Relaxed surfaces of CdZrO3 (R-3)

Miller indices refer to the conventional cell with roughly a = 5.5 Å, c = 15.2 Å. A slab's termination, or an adsorbate's site, needn't be the most stable one. Unless it was free, the lattice is the bulk crystal's, which may come from another functional.

A (10-14) slab (8 Cd, 24 O and 8 Zr atoms), relaxed in r2SCAN:
40
Lattice="5.5545 0 0 0 8.1146 0 0 0 26.4735" pbc="T T F"
O 1.051 6.606 7.576
O 2.079 3.714 8.295
O 3.555 7.696 8.332
Zr 2.534 5.687 8.55
Cd 2.665 1.554 8.707
Zr 5.402 7.261 8.988
Cd 0.044 3.448 9.101
O 4.502 5.332 9.221
O 0.572 1.105 9.366
O 1.552 6.241 10.18
O 3.888 2.373 10.428
O 4.813 7.559 11.13
O 0.894 3.326 11.278
Zr 5.522 1.327 11.45
Cd 5.531 5.36 11.682
Cd 2.752 7.122 11.89
Zr 2.758 2.963 12.032
O 1.815 1.006 12.266
O 3.473 4.854 12.388
O 4.395 1.943 13.048
O 1.16 6.172 13.426
O 2.082 3.261 14.085
O 3.74 7.108 14.208
Zr 2.796 5.152 14.441
Cd 2.802 0.992 14.583
Cd 0.024 2.754 14.792
Zr 0.033 6.787 15.023
O 4.661 4.789 15.196
O 0.742 0.555 15.343
O 1.666 5.742 16.045
O 4.003 1.873 16.293
O 4.982 7.009 17.107
O 1.052 2.782 17.253
Cd 5.511 4.666 17.373
Zr 0.153 0.854 17.486
Cd 2.89 6.561 17.766
Zr 3.02 2.428 17.923
O 2 0.419 18.142
O 3.475 4.4 18.178
O 4.503 1.509 18.897

A (10-17) slab (12 Cd, 36 O and 12 Zr atoms), relaxed in r2SCAN:
60
Lattice="5.5545 0 0 -2.7772 12.2756 0 0 0 27.3801" pbc="T T F"
O -1.652 9.257 7.643
O 0.894 10.38 7.98
Cd -0.024 12.245 8.397
O -2.125 12.232 8.702
Zr -0.157 8.662 8.821
Zr 2.722 10.29 8.825
O -0.626 6.7 9.005
O 3.732 1.589 9.378
O 1.8 8.508 9.641
Cd -0.049 4.798 9.937
Cd 2.882 6.654 9.859
O 0.843 2.842 9.976
O -1.154 9.678 10.221
Zr -0.089 0.933 10.452
O 3.389 4.536 10.687
O 1.962 11.264 10.715
Zr 2.682 2.575 10.823
O 1.722 0.766 11.438
O 1.143 5.987 11.44
Cd -0.038 11.057 11.673
Cd 2.73 9.205 11.833
O 4.37 1.863 11.997
O 3.695 7.124 11.999
Zr 2.767 5.262 12.693
O 0.695 8.898 12.679
O 2.059 3.346 12.782
Zr 0.001 6.98 12.813
O -1.646 10.423 13.308
O -0.922 5.109 13.521
Cd -0.04 3.038 13.555
Cd 2.817 1.361 13.825
O 0.922 11.565 13.859
O 1.646 6.251 14.072
O 0.719 1.052 14.598
Zr -0.001 9.694 14.567
O -0.695 7.776 14.701
Zr 2.787 11.412 14.687
O 3.962 2.535 15.383
O 1.86 9.55 15.381
Cd 2.825 7.469 15.547
Cd 0.038 5.616 15.707
O 1.055 3.632 15.942
O -1.143 10.687 15.94
Zr 0.095 1.823 16.557
O 3.592 5.41 16.665
O 2.166 12.138 16.693
Zr 2.867 3.465 16.928
O 1.154 6.996 17.159
O 1.934 1.556 17.404
Cd 0.049 11.876 17.443
Cd 2.673 10.02 17.521
O -1.8 8.166 17.739
O 4.599 2.81 18.002
O 0.626 9.973 18.375
Zr 2.833 6.384 18.555
Zr 0.157 8.012 18.559
O 2.125 4.442 18.678
Cd 0.024 4.429 18.983
O -0.894 6.294 19.4
O 1.652 7.417 19.737

A (0001) slab (6 Cd, 18 O and 6 Zr atoms), relaxed in r2SCAN:
30
Lattice="5.5545 0 0 -2.7772 4.8103 0 0 0 29.0128" pbc="T T F"
Cd 0 0 8.014
O 2.071 0.064 8.377
O 4.463 1.761 8.377
O 1.797 2.985 8.377
Zr 0 3.207 9.302
Zr 2.777 1.603 9.678
O 0.955 1.812 10.657
O -1.686 3.077 10.657
O 0.731 4.731 10.657
Cd 0 0 11.599
Cd 0 3.207 12.459
O 1.652 0.124 13.364
O 4.621 1.369 13.364
O 2.059 3.318 13.364
Zr 2.777 1.603 14.215
Zr 0 0 14.798
O 3.711 0.235 15.649
O 1.125 1.479 15.649
O 3.496 3.096 15.649
Cd 0 3.207 16.553
Cd 2.777 1.603 17.414
O -0.731 1.682 18.356
O 1.686 3.336 18.356
O -0.955 4.602 18.356
Zr 0 0 19.335
Zr 0 3.207 19.71
O 0.706 1.539 20.636
O -1.797 3.429 20.636
O 1.091 4.652 20.636
Cd 2.777 1.603 20.999

A (01-12) slab (6 Cd, 18 O and 6 Zr atoms), relaxed in r2SCAN:
30
Lattice="5.5545 0 0 0 5.9156 0 0 0 25.7032" pbc="T T F"
O 0.713 3.75 7.524
O 1.748 0.888 7.79
Cd 2.616 4.678 7.938
Zr 0.123 1.976 8.108
O 4.359 0.325 8.606
O 3.838 2.992 8.805
Zr 2.811 1.393 9.572
Cd 5.484 4.635 9.658
O 0.922 2.25 9.937
O 2.031 5.319 10.157
O 3.514 1.225 11.501
O 4.616 4.304 11.735
Cd 5.541 2.08 11.973
Zr 2.773 5.15 12.031
O 1.643 3.623 12.793
O 1.134 0.385 12.91
Cd 2.79 1.928 13.73
Zr 0.005 4.774 13.672
O 3.715 5.62 13.968
O 4.818 2.783 14.202
O 0.746 4.605 15.547
O 1.855 1.758 15.766
Cd 2.848 5.288 16.045
Zr 5.521 2.615 16.131
O 4.494 1.016 16.898
O 3.973 3.683 17.097
Zr 2.654 2.032 17.595
Cd 0.162 5.246 17.766
O 1.03 3.12 17.913
O 2.065 0.258 18.179

A (4-2-23) slab (16 Cd, 48 O and 16 Zr atoms), relaxed in r2SCAN:
80
Lattice="9.6206 0 0 1.6034 10.3225 0 0 0 25.9123" pbc="T T F"
O 3.45 0.336 7.479
O 6.459 2.575 7.742
O 9.37 0.019 7.784
O 6.586 0.04 8.179
Zr 4.909 1.166 8.333
Zr 8.168 1.493 8.288
Cd 1.862 3.839 8.503
Cd 5.876 4.406 8.513
Cd 3.328 10.169 8.639
O 9.548 2.943 8.876
O 3.81 3.027 8.891
O 1.491 5.908 8.901
O 7.444 5.967 8.863
O 4.682 6.076 8.989
Cd 9.582 8.924 9.063
Zr 3.02 6.897 9.757
Zr 6.293 7.329 9.761
O 4.543 8.511 9.837
Cd 9.194 5.375 10.017
O 1.767 8.514 10.184
O 8.178 1.102 10.264
O 4.664 0.952 10.354
O 7.843 8.5 10.413
O 1.808 1.117 10.543
Zr 3.412 2.594 10.919
Zr 9.76 2.229 11.01
O 1.692 3.713 11.128
Cd 6.445 0.36 11.495
O 8.508 3.849 11.54
O 6.369 6.642 11.607
O 2.984 6.578 11.695
Cd 4.742 9.843 11.683
O 4.693 3.795 11.846
O 9.651 6.657 11.875
Zr 1.516 8.219 12.233
Zr 7.969 7.655 12.477
O 9.427 9.232 12.703
O 3.424 1.677 12.871
Cd 1.592 5.15 12.926
O 6.557 9.273 12.925
O 9.477 1.797 12.988
Cd 4.821 5.92 12.986
O 2.99 9.392 13.041
O 6.607 1.838 13.21
Zr 8.066 3.415 13.435
Zr 4.898 2.85 13.679
O 6.383 4.413 14.037
O 1.721 7.275 14.066
Cd 1.672 1.227 14.23
O 3.43 4.491 14.217
O 9.665 4.428 14.305
Cd 7.986 0.388 14.417
O 7.526 7.221 14.372
O 4.722 7.357 14.784
Zr 6.274 8.841 14.903
Zr 3.002 8.475 14.993
O 4.605 9.953 15.37
O 8.192 2.57 15.499
O 7.856 9.968 15.649
O 1.75 10.118 15.558
O 4.647 2.556 15.728
Cd 6.841 5.695 15.895
O 1.871 2.558 16.075
Zr 9.741 3.74 16.152
Zr 3.393 4.173 16.155
Cd 6.453 2.146 16.85
O 1.732 4.993 16.923
O 8.59 5.102 17.05
O 4.923 5.161 17.011
O 2.603 8.043 17.022
O 6.486 8.127 17.036
Cd 3.086 0.9 17.273
Cd 10.158 6.664 17.4
Cd 4.551 7.231 17.41
Zr 7.866 9.577 17.624
Zr 11.126 9.903 17.58
O 7.845 0.707 17.733
O 5.061 0.728 18.129
O 9.575 8.495 18.171
O 1.36 0.411 18.434

A (20-25) slab (12 Cd, 36 O and 12 Zr atoms), relaxed in r2SCAN:
60
Lattice="5.5545 0 0 -2.7772 12.7717 0 0 0 26.8423" pbc="T T F"
O 1.766 6.99 7.605
O 0.998 9.893 7.646
Cd -0.086 6.316 8.302
Zr 2.449 8.654 8.291
O -2.001 10.664 8.552
O -1.151 8.131 8.943
Zr -0.21 10.036 9.153
O 4.109 4.779 9.286
O 4.915 1.721 9.417
Cd 2.682 12.36 9.436
O 0.565 11.82 10.038
O 1.489 8.774 10.052
Cd 2.876 1.23 10.209
Zr -0.085 3.483 10.15
O 0.938 5.505 10.27
O 1.872 3.069 10.636
Zr 2.786 5.019 10.855
Cd -0.034 7.46 11.162
O -0.784 9.794 11.325
O 1.087 0.009 11.375
O 3.498 6.727 11.719
O 4.408 3.713 11.788
Cd 2.725 9.155 11.871
Zr -0.052 11.504 12.099
O 3.683 0.728 12.367
O 1.803 11.004 12.812
O 2.088 4.776 12.974
O 1.166 7.772 13.037
Zr -0.029 0.177 13.072
Cd 2.752 2.561 13.158
Cd 0.025 4.172 13.684
Zr 2.806 6.555 13.77
O -1.166 11.732 13.805
O 0.69 1.956 13.868
O -1.803 8.5 14.03
O -0.906 6.004 14.475
Zr 0.052 8.001 14.743
Cd 2.83 10.35 14.971
O 4.834 0.006 15.123
O 3.924 3.02 15.054
O 1.69 6.723 15.467
O 0.784 9.711 15.517
Cd 0.034 12.044 15.681
Zr -0.009 1.714 15.987
O 0.906 3.664 16.207
O 1.839 1.227 16.572
Cd -0.099 5.503 16.634
Zr 2.862 3.25 16.692
O -0.565 7.684 16.804
O -1.489 10.73 16.791
O 3.417 5.011 17.425
Cd 2.873 7.144 17.406
O 4.223 1.953 17.557
Zr 0.21 9.469 17.689
O 1.151 11.373 17.9
O 2.001 8.841 18.29
Cd 2.864 0.417 18.54
Zr 3.105 10.85 18.552
O -0.998 9.612 19.196
O -1.766 12.514 19.237

A (3-1-21) slab (12 Cd, 36 O and 12 Zr atoms), relaxed in r2SCAN:
60
Lattice="5.9156 0 0 -1.9074 12.4404 0 0 0 27.0933" pbc="T T F"
O 0.879 9.472 7.607
Cd -0.722 10.472 8.499
O 2.439 6.842 8.747
Zr 2.259 8.855 8.775
O 3.902 4.488 8.979
O 3.097 10.83 9.118
O 4.433 8.473 9.44
O 0.862 2.444 9.482
Zr 4.308 6.397 9.511
Cd 1.779 4.578 9.646
O 0.161 11.815 10.074
Cd 4.768 2.964 10.194
O 0.192 5.893 10.544
O 1.471 9.196 10.589
Zr 1.877 1.321 10.726
Zr 2.122 11.32 10.809
O 3.989 0.955 11.051
O 3.569 6.203 11.35
Cd -0.675 9.518 11.386
O 2.549 3.223 11.451
Cd 1.819 7.366 11.931
O 3.618 10.81 12.137
O -0.489 3.626 12.322
O 1.014 1.289 12.534
Zr -0.707 5.634 12.482
O 0.982 10.936 12.674
O -0.283 7.779 12.788
Cd 4.632 1.711 13.226
Zr 1.526 3.37 13.178
O 1.252 5.392 13.319
O 2.756 8.288 13.775
Zr 2.482 10.311 13.915
Cd -0.624 11.97 13.867
O 4.291 5.902 14.306
O 3.026 2.744 14.419
Zr -1.2 8.046 14.612
O 2.994 12.391 14.559
O -1.419 10.055 14.771
O 0.39 2.87 14.957
Cd 2.189 6.315 15.162
O 1.459 10.458 15.642
Cd 4.683 4.162 15.707
O 0.439 7.477 15.743
O 1.926 0.285 16.043
Zr 1.886 2.36 16.285
Zr 2.131 12.36 16.367
O 2.537 4.484 16.504
O 3.816 7.787 16.549
Cd -0.759 10.716 16.899
O 3.847 1.866 17.019
Cd 2.229 9.102 17.447
Zr -0.3 7.284 17.583
O 3.146 11.236 17.611
O -0.425 5.208 17.653
O 0.911 2.851 17.975
O 0.106 9.193 18.114
Zr 1.75 4.826 18.318
O 1.569 6.838 18.346
Cd 4.731 3.208 18.594
O 3.129 4.209 19.486

A (10-12) slab (16 Cd, 48 O and 16 Zr atoms), relaxed in r2SCAN:
80
Lattice="5.5545 0 0 0 17.7468 0 0 0 27.4073" pbc="T T F"
O 1.721 8.03 7.591
O 0.977 10.908 7.959
Cd 5.43 7.272 8.229
Zr 2.423 9.596 8.457
O 4.633 2.697 8.885
O 3.538 11.573 8.943
O 4.374 9.015 9.05
O 4.029 5.69 9.066
Zr 5.324 10.869 9.471
Cd 2.799 1.97 9.581
Zr 5.371 4.245 9.742
O 0.885 6.289 10.098
Cd 2.676 13.124 10.058
O 1.468 9.523 10.223
O 1.764 3.773 10.27
O 2.149 15.265 10.324
O 1.358 0.525 10.572
Zr 2.71 5.709 10.629
O 0.563 12.534 10.566
Cd 0.094 14.662 11.019
Cd 5.491 8.093 11.198
Zr 2.715 16.881 11.302
O 4.336 4.302 11.428
O 3.76 1.145 11.549
O 4.758 10.372 11.608
O 3.457 7.308 11.68
O 4.672 16.435 11.744
O 3.877 13.326 12.006
Cd 2.711 9.669 12.072
Zr 0.037 0.595 12.166
Cd 2.749 2.975 12.511
Zr 5.514 11.964 12.582
O 2.056 5.228 12.723
O 1.641 16.985 12.951
O 1.143 8.188 13.106
O 0.924 13.921 13.075
O 0.712 2.251 13.186
O 1.811 11.389 13.228
Cd 0.016 4.559 13.288
Zr 2.793 6.902 13.69
Zr 2.762 13.284 13.717
Cd 5.539 15.626 14.119
O 4.843 0.188 14.221
O 3.743 8.797 14.179
O 4.63 6.265 14.332
O 4.412 11.997 14.301
O 3.914 3.201 14.456
O 3.499 14.958 14.684
Zr 0.04 8.221 14.826
Cd 2.806 17.21 14.897
Zr 5.517 1.844 15.242
Cd 2.844 10.516 15.335
O 1.677 6.859 15.401
O 0.883 3.751 15.663
O 2.098 12.877 15.727
O 0.797 9.813 15.799
O 1.794 1.294 15.858
O 1.218 15.883 15.979
Zr 2.84 3.304 16.105
Cd 0.064 12.093 16.209
Cd 5.46 5.523 16.389
O 4.197 1.914 16.835
O 4.991 7.652 16.842
Zr 2.845 14.476 16.778
O 3.406 4.921 17.083
O 3.79 16.412 17.138
O 4.086 10.663 17.184
Cd 2.879 7.061 17.35
O 4.67 13.897 17.309
Zr 0.183 15.941 17.665
Cd 2.756 0.468 17.827
Zr 0.23 9.316 17.936
O 1.526 14.495 18.342
O 1.181 11.17 18.358
O 2.016 8.612 18.464
O 0.921 17.489 18.522
Zr 3.131 10.589 18.951
Cd 0.125 12.913 19.179
O 4.577 9.277 19.449
O 3.834 12.156 19.816
